Relaxed structures from a DFT study of the fcc Rh(111) / 7 atomic planes of bcc Mo(110) / fcc Rh(111) junction

They can include metastable forms and reference structures, such as a clean host or a free molecule. Learned potentials proposed many of the starting structures, and made any amorphous part.

The stack (Mo35Rh60), relaxed in r2SCAN under constraints:
95
Lattice="5.3249 0 0 1.3708 6.894 0 0 0 49" pbc="T T F"
Rh 2.656 1.523 6.5
Rh 5.319 1.523 6.5
Rh 1.338 3.821 6.5
Rh 4.001 3.821 6.5
Rh 2.683 6.119 6.5
Rh 5.345 6.119 6.5
Rh 1.324 0.759 8.708
Rh 3.986 0.759 8.708
Rh 2.668 3.057 8.708
Rh 5.33 3.057 8.708
Rh 1.35 5.355 8.708
Rh 4.012 5.355 8.708
Rh 1.333 2.294 10.887
Rh 3.996 2.293 10.89
Rh 2.683 4.594 10.884
Rh 5.345 4.595 10.887
Rh 4.018 6.892 10.889
Rh 6.679 6.89 10.894
Rh 2.667 1.53 13.095
Rh 5.32 1.525 13.113
Rh 1.37 3.832 13.083
Rh 4.021 3.82 13.088
Rh 2.667 6.136 13.094
Rh 5.329 6.135 13.117
Rh 1.318 0.752 15.344
Rh 5.401 3.08 15.258
Rh 3.953 5.33 15.261
Rh 2.715 3.049 15.411
Rh 1.322 5.39 15.42
Rh 3.989 0.76 15.508
Mo 0.141 0.118 17.622
Mo 2.495 1.47 17.612
Mo 4.834 2.842 17.598
Mo 2.01 4.237 17.599
Mo 4.488 5.652 17.604
Mo 3.981 0.799 19.787
Mo 1.046 2.181 19.779
Mo 3.455 3.558 19.773
Mo 5.877 4.927 19.77
Mo 2.961 6.307 19.781
Mo 0.12 0.103 21.96
Mo 2.516 1.492 21.959
Mo 4.923 2.866 21.954
Mo 2.004 4.244 21.959
Mo 4.41 5.622 21.954
Mo 3.981 0.797 24.142
Mo 1.061 2.174 24.142
Mo 3.465 3.558 24.142
Mo 5.868 4.93 24.142
Mo 2.946 6.314 24.142
Mo 0.119 0.103 26.325
Mo 2.516 1.491 26.325
Mo 4.923 2.866 26.33
Mo 2.004 4.243 26.325
Mo 4.41 5.622 26.33
Mo 3.98 0.798 28.498
Mo 1.046 2.18 28.506
Mo 3.455 3.558 28.512
Mo 5.876 4.927 28.514
Mo 2.96 6.307 28.504
Mo 0.139 0.118 30.663
Mo 2.492 1.47 30.673
Mo 4.834 2.839 30.687
Mo 2.01 4.238 30.685
Mo 4.488 5.65 30.681
Rh 3.975 0.759 32.778
Rh 1.303 0.754 32.942
Rh 2.697 3.048 32.876
Rh 1.304 5.389 32.863
Rh 5.383 3.081 33.03
Rh 3.934 5.33 33.021
Rh 2.65 1.53 35.191
Rh 5.303 1.526 35.173
Rh 1.353 3.832 35.203
Rh 4.003 3.821 35.197
Rh 2.65 6.136 35.191
Rh 5.311 6.135 35.167
Rh 1.316 2.295 37.399
Rh 3.979 2.294 37.396
Rh 2.665 4.595 37.401
Rh 5.328 4.595 37.398
Rh 4.001 6.892 37.396
Rh 6.662 6.891 37.392
Rh 1.306 0.76 39.578
Rh 3.969 0.76 39.578
Rh 2.651 3.058 39.578
Rh 5.313 3.058 39.578
Rh 1.333 5.356 39.578
Rh 3.995 5.356 39.578
Rh 2.639 1.524 41.786
Rh 5.301 1.524 41.786
Rh 1.321 3.822 41.786
Rh 3.983 3.822 41.786
Rh 2.665 6.12 41.786
Rh 5.328 6.12 41.786

The stack (Mo35Rh60), relaxed in r2SCAN under constraints:
95
Lattice="5.3249 0 0 1.3708 6.894 0 0 0 49" pbc="T T F"
Rh 2.656 1.523 6.5
Rh 5.319 1.523 6.5
Rh 1.338 3.821 6.5
Rh 4.001 3.821 6.5
Rh 2.683 6.119 6.5
Rh 5.345 6.119 6.5
Rh 1.324 0.759 8.708
Rh 3.986 0.759 8.708
Rh 2.668 3.057 8.708
Rh 5.33 3.057 8.708
Rh 1.35 5.355 8.708
Rh 4.012 5.355 8.708
Rh 1.333 2.293 10.891
Rh 3.995 2.294 10.887
Rh 2.683 4.595 10.887
Rh 5.346 4.594 10.884
Rh 4.017 6.891 10.893
Rh 6.681 6.892 10.889
Rh 2.657 1.528 13.115
Rh 5.329 1.531 13.098
Rh 1.359 3.82 13.089
Rh 4.033 3.831 13.082
Rh 2.668 6.135 13.115
Rh 5.329 6.137 13.091
Rh 3.974 0.749 15.345
Rh 2.739 3.084 15.264
Rh 1.293 5.334 15.254
Rh 5.38 3.045 15.415
Rh 3.988 5.388 15.414
Rh 1.325 0.76 15.508
Mo 2.772 0.079 17.622
Mo 5.125 1.431 17.612
Mo 2.14 2.799 17.599
Mo 4.628 4.193 17.599
Mo 1.792 5.609 17.601
Mo 1.283 0.756 19.787
Mo 3.674 2.138 19.78
Mo 0.757 3.517 19.77
Mo 3.179 4.885 19.771
Mo 5.588 6.264 19.78
Mo 2.746 0.061 21.96
Mo 5.143 1.449 21.958
Mo 2.225 2.824 21.955
Mo 4.63 4.202 21.959
Mo 1.711 5.578 21.953
Mo 1.282 0.753 24.139
Mo 3.686 2.133 24.142
Mo 0.766 3.514 24.144
Mo 3.17 4.888 24.143
Mo 5.574 6.272 24.142
Mo 2.743 0.065 26.325
Mo 5.148 1.443 26.33
Mo 2.229 2.818 26.325
Mo 4.626 4.206 26.325
Mo 1.708 5.582 26.331
Mo 1.291 0.748 28.514
Mo 3.7 2.129 28.504
Mo 0.765 3.512 28.497
Mo 3.157 4.896 28.505
Mo 5.565 6.273 28.513
Mo 2.748 0.066 30.685
Mo 5.231 1.468 30.682
Mo 2.247 2.838 30.663
Mo 4.599 4.188 30.673
Mo 1.625 5.55 30.686
Rh 0.739 3.491 32.778
Rh 2.015 1.224 32.858
Rh 3.389 3.49 32.943
Rh 4.78 5.779 32.878
Rh 4.643 1.171 33.017
Rh 2.136 5.817 33.034
Rh 0.698 1.974 35.165
Rh 3.361 1.977 35.191
Rh 2.06 4.259 35.174
Rh 4.734 4.263 35.192
Rh 3.435 6.564 35.203
Rh 6.084 6.556 35.196
Rh 0.714 0.435 37.398
Rh 3.377 0.435 37.401
Rh 2.048 2.73 37.392
Rh 4.712 2.731 37.397
Rh 3.399 5.029 37.4
Rh 6.062 5.028 37.396
Rh 2.044 1.195 39.578
Rh 4.707 1.195 39.578
Rh 0.726 3.493 39.578
Rh 3.389 3.493 39.578
Rh 2.071 5.791 39.578
Rh 4.733 5.791 39.578
Rh 0.714 1.959 41.786
Rh 3.377 1.959 41.786
Rh 2.059 4.257 41.786
Rh 4.721 4.257 41.786
Rh 3.403 6.555 41.786
Rh 6.066 6.555 41.786

The stack (Mo35Rh60), relaxed in r2SCAN under constraints:
95
Lattice="5.3249 0 0 1.3708 6.894 0 0 0 49" pbc="T T F"
Rh 2.656 1.523 6.5
Rh 5.319 1.523 6.5
Rh 1.338 3.821 6.5
Rh 4.001 3.821 6.5
Rh 2.683 6.119 6.5
Rh 5.345 6.119 6.5
Rh 1.324 0.759 8.708
Rh 3.986 0.759 8.708
Rh 2.668 3.057 8.708
Rh 5.33 3.057 8.708
Rh 1.35 5.355 8.708
Rh 4.012 5.355 8.708
Rh 1.333 2.295 10.887
Rh 3.996 2.293 10.89
Rh 2.683 4.594 10.885
Rh 5.346 4.595 10.887
Rh 4.019 6.893 10.89
Rh 6.68 6.891 10.894
Rh 2.667 1.533 13.096
Rh 5.32 1.526 13.113
Rh 1.37 3.834 13.084
Rh 4.024 3.82 13.088
Rh 2.669 6.136 13.095
Rh 5.329 6.138 13.117
Rh 1.318 0.753 15.345
Rh 5.407 3.079 15.262
Rh 3.957 5.33 15.259
Rh 2.716 3.057 15.41
Rh 1.322 5.397 15.416
Rh 3.983 0.765 15.507
Mo 0.128 0.147 17.621
Mo 2.48 1.5 17.612
Mo 4.814 2.881 17.595
Mo 2 4.265 17.599
Mo 4.468 5.689 17.606
Mo 3.967 0.833 19.787
Mo 1.03 2.212 19.777
Mo 3.439 3.59 19.773
Mo 5.861 4.959 19.768
Mo 2.945 6.339 19.781
Mo 0.104 0.135 21.96
Mo 2.5 1.522 21.958
Mo 4.908 2.899 21.955
Mo 1.989 4.275 21.958
Mo 4.394 5.653 21.954
Mo 3.965 0.825 24.141
Mo 1.044 2.204 24.141
Mo 3.447 3.583 24.142
Mo 5.851 4.961 24.143
Mo 2.93 6.341 24.143
Mo 0.097 0.14 26.325
Mo 2.502 1.516 26.331
Mo 4.908 2.893 26.326
Mo 1.989 4.27 26.33
Mo 4.396 5.647 26.326
Mo 3.951 0.831 28.504
Mo 1.035 2.21 28.515
Mo 3.457 3.578 28.513
Mo 5.865 4.957 28.505
Mo 2.93 6.337 28.497
Mo 0.072 0.128 30.663
Mo 2.426 1.484 30.681
Mo 4.906 2.906 30.686
Mo 2.079 4.294 30.688
Mo 4.416 5.668 30.673
Rh 2.898 6.369 32.776
Rh 5.559 1.739 32.871
Rh 4.166 4.081 32.872
Rh 5.569 6.381 32.94
Rh 2.927 1.8 33.029
Rh 1.478 4.05 33.021
Rh 1.554 0.995 35.169
Rh 4.216 0.995 35.192
Rh 2.861 3.312 35.197
Rh 5.513 3.299 35.203
Rh 1.564 5.605 35.17
Rh 4.217 5.6 35.188
Rh 0.204 0.241 37.392
Rh 2.865 0.239 37.396
Rh 1.538 2.537 37.398
Rh 4.2 2.537 37.401
Rh 2.888 4.839 37.394
Rh 5.551 4.837 37.398
Rh 2.871 1.777 39.578
Rh 5.534 1.777 39.578
Rh 1.553 4.075 39.578
Rh 4.216 4.075 39.578
Rh 2.898 6.373 39.578
Rh 5.56 6.373 39.578
Rh 1.539 1.012 41.786
Rh 4.201 1.012 41.786
Rh 2.883 3.31 41.786
Rh 5.545 3.31 41.786
Rh 1.565 5.608 41.786
Rh 4.227 5.608 41.786

The stack (Mo35Rh60), relaxed in r2SCAN under constraints:
95
Lattice="5.3249 0 0 1.3708 6.894 0 0 0 49" pbc="T T F"
Rh 2.656 1.523 6.5
Rh 5.319 1.523 6.5
Rh 1.338 3.821 6.5
Rh 4.001 3.821 6.5
Rh 2.683 6.119 6.5
Rh 5.345 6.119 6.5
Rh 1.324 0.759 8.708
Rh 3.986 0.759 8.708
Rh 2.668 3.057 8.708
Rh 5.33 3.057 8.708
Rh 1.35 5.355 8.708
Rh 4.012 5.355 8.708
Rh 1.328 2.295 10.894
Rh 3.992 2.297 10.89
Rh 2.677 4.593 10.887
Rh 5.34 4.591 10.891
Rh 4.028 6.892 10.884
Rh 6.69 6.893 10.887
Rh 2.642 1.54 13.093
Rh 5.303 1.541 13.115
Rh 1.338 3.826 13.116
Rh 4.01 3.831 13.098
Rh 2.714 6.131 13.083
Rh 5.367 6.118 13.088
Rh 3.931 0.736 15.252
Rh 2.655 3.048 15.347
Rh 1.426 5.38 15.268
Rh 1.298 0.799 15.41
Rh 4.061 5.351 15.414
Rh 5.325 3.062 15.509
Mo 4.409 1.062 17.603
Mo 1.442 2.414 17.621
Mo 3.794 3.769 17.612
Mo 6.127 5.147 17.596
Mo 3.303 6.53 17.597
Mo 0.475 0.332 19.769
Mo 2.884 1.71 19.78
Mo 5.277 3.099 19.786
Mo 2.34 4.478 19.778
Mo 4.75 5.857 19.772
Mo 4.333 1.026 21.952
Mo 1.414 2.4 21.959
Mo 3.81 3.789 21.957
Mo 6.217 5.164 21.954
Mo 3.297 6.541 21.957
Mo 0.465 0.333 24.142
Mo 2.869 1.716 24.141
Mo 5.274 3.093 24.141
Mo 2.354 4.47 24.142
Mo 4.758 5.854 24.14
Mo 4.333 1.024 26.329
Mo 1.414 2.398 26.324
Mo 3.811 3.787 26.323
Mo 6.215 5.162 26.329
Mo 3.297 6.54 26.325
Mo 0.474 0.332 28.512
Mo 2.883 1.709 28.504
Mo 5.276 3.092 28.496
Mo 2.339 4.476 28.502
Mo 4.75 5.858 28.512
Mo 4.416 1.053 30.691
Mo 1.44 2.418 30.673
Mo 3.792 3.772 30.659
Mo 6.137 5.136 30.69
Mo 3.288 6.541 30.683
Rh 5.295 3.114 32.766
Rh 4.023 5.383 32.844
Rh 1.256 0.826 32.866
Rh 2.645 3.116 32.929
Rh 3.9 0.79 33.034
Rh 1.39 5.433 33.021
Rh 2.596 0.035 35.207
Rh 5.278 0.05 35.206
Rh 1.298 2.341 35.195
Rh 3.968 2.347 35.178
Rh 2.686 4.624 35.195
Rh 5.342 4.626 35.166
Rh 1.295 0.806 37.404
Rh 3.957 0.802 37.41
Rh 2.643 3.101 37.405
Rh 5.304 3.101 37.394
Rh 1.326 5.4 37.403
Rh 3.992 5.397 37.393
Rh 2.632 1.567 39.58
Rh 5.294 1.567 39.58
Rh 1.313 3.865 39.58
Rh 3.976 3.865 39.58
Rh 2.658 6.163 39.58
Rh 5.32 6.163 39.58
Rh 2.62 0.034 41.788
Rh 5.282 0.034 41.788
Rh 1.302 2.332 41.788
Rh 3.964 2.332 41.788
Rh 2.646 4.63 41.788
Rh 5.309 4.63 41.788

The stack (Mo35Rh60), relaxed in r2SCAN under constraints:
95
Lattice="5.3249 0 0 1.3708 6.894 0 0 0 49" pbc="T T F"
Rh 0.453 2.01 6.5
Rh 3.116 2.01 6.5
Rh 1.798 4.308 6.5
Rh 4.46 4.308 6.5
Rh 3.142 6.606 6.5
Rh 5.805 6.606 6.5
Rh 1.783 1.246 8.708
Rh 4.446 1.246 8.708
Rh 3.128 3.544 8.708
Rh 5.79 3.544 8.708
Rh 1.81 5.842 8.708
Rh 4.472 5.842 8.708
Rh 0.447 0.485 10.884
Rh 3.109 0.482 10.878
Rh 1.795 2.781 10.884
Rh 4.456 2.78 10.895
Rh 3.144 5.077 10.894
Rh 5.804 5.08 10.885
Rh 0.452 2.02 13.096
Rh 3.122 2.025 13.113
Rh 1.839 4.304 13.092
Rh 4.493 4.306 13.12
Rh 3.118 6.61 13.08
Rh 5.8 6.625 13.084
Rh 3.051 0.469 15.262
Rh 5.866 5.11 15.263
Rh 0.405 0.508 15.427
Rh 1.801 2.799 15.362
Rh 3.172 5.065 15.439
Rh 4.45 2.794 15.524
Mo 3.599 0.759 17.601
Mo 0.621 2.122 17.617
Mo 2.974 3.478 17.631
Mo 5.32 4.842 17.598
Mo 2.479 6.249 17.607
Mo 4.983 0.037 19.778
Mo 2.066 1.415 19.787
Mo 4.46 2.799 19.794
Mo 1.523 4.183 19.787
Mo 3.933 5.564 19.779
Mo 3.516 0.731 21.962
Mo 0.597 2.104 21.966
Mo 2.995 3.493 21.967
Mo 5.399 4.868 21.962
Mo 2.481 6.245 21.965
Mo 4.973 0.037 24.149
Mo 2.052 1.421 24.15
Mo 4.457 2.798 24.149
Mo 1.537 4.175 24.149
Mo 3.942 5.558 24.149
Mo 3.517 0.729 26.337
Mo 0.596 2.105 26.331
Mo 2.993 3.493 26.332
Mo 5.399 4.867 26.336
Mo 2.48 6.246 26.333
Mo 4.982 0.035 28.519
Mo 2.068 1.416 28.511
Mo 4.456 2.799 28.504
Mo 1.524 4.183 28.511
Mo 3.933 5.562 28.52
Mo 3.597 0.759 30.7
Mo 0.619 2.124 30.667
Mo 2.971 3.479 30.681
Mo 5.318 4.842 30.697
Mo 2.483 6.246 30.692
Rh 4.47 2.811 32.774
Rh 0.423 0.54 32.859
Rh 1.793 2.806 32.936
Rh 3.19 5.096 32.871
Rh 3.054 0.495 33.036
Rh 5.869 5.137 33.035
Rh 1.755 1.302 35.206
Rh 4.426 1.299 35.178
Rh 3.142 3.585 35.201
Rh 5.798 3.581 35.184
Rh 1.847 5.89 35.218
Rh 4.49 5.874 35.214
Rh 0.45 0.529 37.404
Rh 3.115 0.526 37.413
Rh 1.799 2.824 37.413
Rh 4.463 2.825 37.402
Rh 3.147 5.12 37.414
Rh 5.81 5.124 37.42
Rh 0.467 2.061 39.59
Rh 3.129 2.061 39.59
Rh 1.811 4.359 39.59
Rh 4.473 4.359 39.59
Rh 3.155 6.657 39.59
Rh 5.818 6.657 39.59
Rh 1.796 1.297 41.798
Rh 4.459 1.297 41.798
Rh 3.141 3.595 41.798
Rh 5.803 3.595 41.798
Rh 1.823 5.893 41.798
Rh 4.485 5.893 41.798

The stack (Mo35Rh59), relaxed in r2SCAN under constraints:
94
Lattice="5.3249 0 0 1.3708 6.894 0 0 0 49" pbc="T T F"
Rh 2.656 1.523 6.5
Rh 5.319 1.523 6.5
Rh 1.338 3.821 6.5
Rh 4.001 3.821 6.5
Rh 2.683 6.119 6.5
Rh 5.345 6.119 6.5
Rh 1.324 0.759 8.708
Rh 3.986 0.759 8.708
Rh 2.668 3.057 8.708
Rh 5.33 3.057 8.708
Rh 1.35 5.355 8.708
Rh 4.012 5.355 8.708
Rh 2.646 0.001 10.872
Rh 5.311 0.001 10.887
Rh 1.326 2.299 10.905
Rh 3.993 2.294 10.897
Rh 2.691 4.59 10.888
Rh 5.341 4.587 10.883
Rh 5.339 6.114 13.014
Rh 2.636 1.517 13.083
Rh 4.038 3.801 13.142
Rh 1.369 3.852 13.067
Rh 2.69 6.127 13.096
Rh 5.314 1.515 13.178
Rh 1.451 0.693 15.368
Rh 3.73 2.194 15.367
Rh 3.146 4.922 15.413
Rh 0.809 3.373 15.478
Rh 5.639 6.245 15.475
Mo 5.032 1.029 17.367
Mo 2.124 2.37 17.428
Mo 4.478 3.787 17.422
Mo 1.56 5.126 17.436
Mo 3.981 6.513 17.432
Mo 1.148 0.333 19.589
Mo 3.568 1.705 19.591
Mo 0.634 3.08 19.592
Mo 3.036 4.462 19.6
Mo 5.447 5.852 19.596
Mo 5.023 1.029 21.779
Mo 2.102 2.405 21.78
Mo 4.507 3.788 21.779
Mo 1.585 5.165 21.779
Mo 3.988 6.545 21.781
Mo 1.159 0.341 23.964
Mo 3.563 1.72 23.962
Mo 0.642 3.1 23.963
Mo 3.045 4.475 23.961
Mo 5.449 5.857 23.963
Mo 5.019 1.036 26.148
Mo 4.507 3.789 26.148
Mo 3.994 6.542 26.146
Mo 2.101 2.412 26.15
Mo 1.588 5.168 26.153
Mo 1.161 0.347 28.318
Mo 3.549 1.725 28.326
Mo 0.634 3.106 28.332
Mo 3.054 4.473 28.335
Mo 5.463 5.852 28.324
Mo 5.006 1.017 30.493
Mo 2.011 2.397 30.508
Mo 4.508 3.773 30.507
Mo 1.658 5.205 30.501
Mo 4.024 6.554 30.484
Rh 1.236 0.316 32.597
Rh 5.301 2.605 32.688
Rh 3.913 4.947 32.701
Rh 3.892 0.298 32.758
Rh 2.667 2.631 32.832
Rh 1.222 4.883 32.856
Rh 2.577 1.079 34.988
Rh 5.248 1.085 35.006
Rh 1.283 3.37 35.018
Rh 3.954 3.384 35.023
Rh 2.59 5.689 34.993
Rh 5.253 5.687 35.013
Rh 1.254 1.844 37.214
Rh 3.916 1.846 37.218
Rh 2.605 4.146 37.219
Rh 5.267 4.145 37.222
Rh 3.939 6.443 37.212
Rh 6.603 6.444 37.216
Rh 1.245 0.31 39.398
Rh 3.907 0.31 39.398
Rh 2.589 2.608 39.398
Rh 5.252 2.608 39.398
Rh 1.271 4.906 39.398
Rh 3.934 4.906 39.398
Rh 2.577 1.075 41.606
Rh 5.24 1.075 41.606
Rh 1.259 3.373 41.606
Rh 3.922 3.373 41.606
Rh 2.604 5.671 41.606
Rh 5.266 5.671 41.606

One of the parted halves (Mo35Rh30), relaxed in r2SCAN with the first 12 atoms held:
65
Lattice="5.3249 0 0 1.3708 6.894 0 0 0 49" pbc="T T F"
Rh 2.656 1.523 6.5
Rh 5.319 1.523 6.5
Rh 1.338 3.821 6.5
Rh 4.001 3.821 6.5
Rh 2.683 6.119 6.5
Rh 5.345 6.119 6.5
Rh 1.324 0.759 8.708
Rh 3.986 0.759 8.708
Rh 2.668 3.057 8.708
Rh 5.33 3.057 8.708
Rh 1.35 5.355 8.708
Rh 4.012 5.355 8.708
Rh 1.335 2.294 10.89
Rh 3.997 2.294 10.887
Rh 2.684 4.595 10.888
Rh 5.346 4.595 10.885
Rh 4.017 6.891 10.894
Rh 6.681 6.891 10.889
Rh 2.66 1.526 13.112
Rh 5.333 1.529 13.094
Rh 1.359 3.822 13.09
Rh 4.035 3.83 13.083
Rh 2.669 6.134 13.12
Rh 5.331 6.137 13.094
Rh 3.989 0.755 15.342
Rh 2.738 3.083 15.254
Rh 1.292 5.332 15.267
Rh 5.382 3.043 15.407
Rh 3.989 5.383 15.424
Rh 1.342 0.756 15.507
Mo 2.843 0.09 17.622
Mo 5.194 1.441 17.612
Mo 2.221 2.802 17.602
Mo 4.711 4.211 17.601
Mo 1.872 5.613 17.604
Mo 1.36 0.763 19.785
Mo 3.753 2.147 19.78
Mo 0.836 3.525 19.769
Mo 3.258 4.892 19.77
Mo 5.667 6.273 19.779
Mo 2.828 0.068 21.959
Mo 5.224 1.456 21.959
Mo 2.306 2.831 21.953
Mo 4.712 4.209 21.959
Mo 1.793 5.586 21.954
Mo 1.366 0.761 24.135
Mo 3.77 2.139 24.138
Mo 0.85 3.52 24.138
Mo 3.253 4.896 24.138
Mo 5.657 6.277 24.137
Mo 2.827 0.071 26.324
Mo 5.232 1.45 26.324
Mo 2.311 2.828 26.324
Mo 4.715 4.208 26.323
Mo 1.795 5.587 26.324
Mo 1.369 0.76 28.532
Mo 3.772 2.139 28.532
Mo 0.852 3.518 28.532
Mo 3.256 4.897 28.532
Mo 5.66 6.275 28.532
Mo 2.829 0.071 30.594
Mo 5.234 1.449 30.594
Mo 2.313 2.829 30.595
Mo 4.717 4.207 30.595
Mo 1.796 5.585 30.595

One of the parted halves (Rh30), relaxed in r2SCAN with the first 12 atoms held:
30
Lattice="5.3249 0 0 1.3708 6.894 0 0 0 49" pbc="T T F"
Rh 2.044 1.195 39.578
Rh 4.707 1.195 39.578
Rh 0.726 3.493 39.578
Rh 3.389 3.493 39.578
Rh 2.071 5.791 39.578
Rh 4.733 5.791 39.578
Rh 0.714 1.959 41.786
Rh 3.377 1.959 41.786
Rh 2.059 4.257 41.786
Rh 4.721 4.257 41.786
Rh 3.403 6.555 41.786
Rh 6.066 6.555 41.786
Rh 2.056 1.199 33.007
Rh 4.718 1.199 33.006
Rh 0.736 3.498 33.007
Rh 3.399 3.498 33.006
Rh 2.082 5.796 33.007
Rh 4.744 5.795 33.007
Rh 0.723 1.965 35.176
Rh 3.385 1.965 35.175
Rh 2.067 4.263 35.175
Rh 4.73 4.263 35.175
Rh 3.411 6.561 35.176
Rh 6.073 6.561 35.174
Rh 0.71 0.431 37.379
Rh 3.373 0.431 37.379
Rh 2.055 2.729 37.379
Rh 4.718 2.729 37.379
Rh 3.4 5.027 37.379
Rh 6.062 5.027 37.379
